Relaxed structures: Sb(0001) on CaO(001) (rock salt structure)

The metal film is strained to fit the substrate, and the learned potential PET-MAD placed it. DFT then relaxed the substrate's upper half and the film's two nearest planes, with the rest of the film rigid.

The substrate's slab alone (52 Ca and 52 O atoms), relaxed in r2SCAN+rVV10:
104
Lattice="3.3798 6.7596 0 -16.8989 10.1394 0 0 0 30.8631" pbc="T T F"
O 0 -0.001 5.522
Ca -1.69 1.689 5.5
O -3.38 3.379 5.522
O 0 3.379 5.522
Ca -8.449 5.069 5.5
Ca -5.07 5.069 5.5
Ca -1.69 5.069 5.5
Ca 1.69 5.069 5.5
O -10.139 6.759 5.522
O -6.76 6.759 5.522
O -3.38 6.759 5.522
O 0 6.759 5.522
Ca -11.829 8.449 5.5
Ca -8.449 8.449 5.5
Ca -5.07 8.449 5.5
Ca -1.69 8.449 5.5
O -13.519 10.139 5.522
O -10.139 10.139 5.522
O -6.76 10.139 5.522
O -3.38 10.139 5.522
Ca -15.209 11.829 5.5
Ca -11.829 11.829 5.5
Ca -8.449 11.829 5.5
O -13.519 13.518 5.522
O -10.139 13.518 5.522
Ca -11.829 15.209 5.5
Ca 0 0 7.859
O -1.69 1.69 7.859
Ca -3.38 3.38 7.859
Ca 0 3.38 7.859
O -8.45 5.07 7.859
O -5.07 5.07 7.859
O -1.69 5.07 7.859
O 1.69 5.07 7.859
Ca -10.139 6.76 7.859
Ca -6.76 6.76 7.859
Ca -3.38 6.76 7.859
Ca 0 6.76 7.859
O -11.829 8.45 7.859
O -8.45 8.45 7.859
O -5.07 8.45 7.859
O -1.69 8.45 7.859
Ca -13.519 10.139 7.859
Ca -10.139 10.139 7.859
Ca -6.76 10.139 7.859
Ca -3.38 10.139 7.859
O -15.209 11.829 7.859
O -11.829 11.829 7.859
O -8.45 11.829 7.859
Ca -13.519 13.519 7.859
Ca -10.139 13.519 7.859
O -11.829 15.209 7.859
O 0 0 10.268
Ca -1.69 1.69 10.256
O -3.38 3.38 10.268
O 0 3.38 10.268
Ca -8.449 5.07 10.256
Ca -5.07 5.07 10.256
Ca -1.69 5.07 10.256
Ca 1.69 5.07 10.256
O -10.139 6.759 10.268
O -6.76 6.759 10.268
O -3.38 6.759 10.268
O 0 6.759 10.268
Ca -11.829 8.449 10.256
Ca -8.449 8.449 10.256
Ca -5.07 8.449 10.256
Ca -1.69 8.449 10.256
O -13.519 10.139 10.268
O -10.139 10.139 10.268
O -6.76 10.139 10.268
O -3.38 10.139 10.268
Ca -15.209 11.829 10.256
Ca -11.829 11.829 10.256
Ca -8.45 11.829 10.256
O -13.519 13.519 10.268
O -10.139 13.519 10.268
Ca -11.829 15.209 10.256
Ca 0 0 12.62
O -1.69 1.69 12.596
Ca -3.38 3.38 12.62
Ca 0 3.38 12.62
O -8.45 5.069 12.596
O -5.07 5.069 12.596
O -1.69 5.069 12.596
O 1.69 5.07 12.596
Ca -10.139 6.759 12.62
Ca -6.76 6.759 12.62
Ca -3.38 6.759 12.62
Ca 0 6.759 12.62
O -11.829 8.449 12.596
O -8.449 8.449 12.596
O -5.07 8.449 12.596
O -1.69 8.449 12.596
Ca -13.519 10.139 12.62
Ca -10.139 10.139 12.62
Ca -6.76 10.139 12.62
Ca -3.38 10.139 12.62
O -15.209 11.829 12.596
O -11.829 11.829 12.596
O -8.45 11.829 12.596
Ca -13.519 13.519 12.62
Ca -10.139 13.519 12.62
O -11.829 15.209 12.596

The strained film alone (54 Sb atoms), relaxed in r2SCAN+rVV10:
54
Lattice="3.3798 6.7596 0 -16.8989 10.1394 0 0 0 30.8631" pbc="T T F"
Sb -2.469 2.047 14.848
Sb 1.286 4.675 14.848
Sb -2.845 6.178 14.848
Sb -6.976 7.68 14.848
Sb -11.107 9.182 14.848
Sb -3.22 10.308 14.848
Sb -15.237 10.684 14.848
Sb -7.351 11.811 14.848
Sb -11.482 13.313 14.848
Sb 0.121 2.463 16.338
Sb -4.01 3.965 16.338
Sb -8.141 5.467 16.338
Sb -0.255 6.594 16.338
Sb -4.386 8.096 16.338
Sb -8.517 9.598 16.338
Sb -12.647 11.1 16.338
Sb -8.892 13.729 16.338
Sb -13.023 15.231 16.338
Sb -1.64 4.362 18.672
Sb -5.771 5.864 18.672
Sb 2.115 6.991 18.672
Sb -9.902 7.366 18.672
Sb -2.016 8.493 18.672
Sb -14.033 8.869 18.672
Sb -6.147 9.995 18.672
Sb -10.277 11.497 18.672
Sb -14.408 12.999 18.672
Sb -2.767 2.109 20.183
Sb 0.989 4.738 20.183
Sb -3.142 6.24 20.183
Sb -7.273 7.742 20.183
Sb -11.404 9.244 20.183
Sb -3.518 10.371 20.183
Sb -15.535 10.746 20.183
Sb -7.649 11.873 20.183
Sb -11.78 13.375 20.183
Sb -0.138 2.484 22.454
Sb -4.269 3.987 22.454
Sb -8.4 5.489 22.454
Sb -0.514 6.615 22.454
Sb -4.644 8.117 22.454
Sb -8.775 9.62 22.454
Sb -12.906 11.122 22.454
Sb -9.151 13.75 22.454
Sb -13.282 15.253 22.454
Sb -1.64 4.362 23.964
Sb -5.771 5.864 23.964
Sb 2.115 6.991 23.964
Sb -9.902 7.366 23.964
Sb -2.016 8.493 23.964
Sb -14.033 8.869 23.964
Sb -6.147 9.995 23.964
Sb -10.277 11.497 23.964
Sb -14.408 12.999 23.964
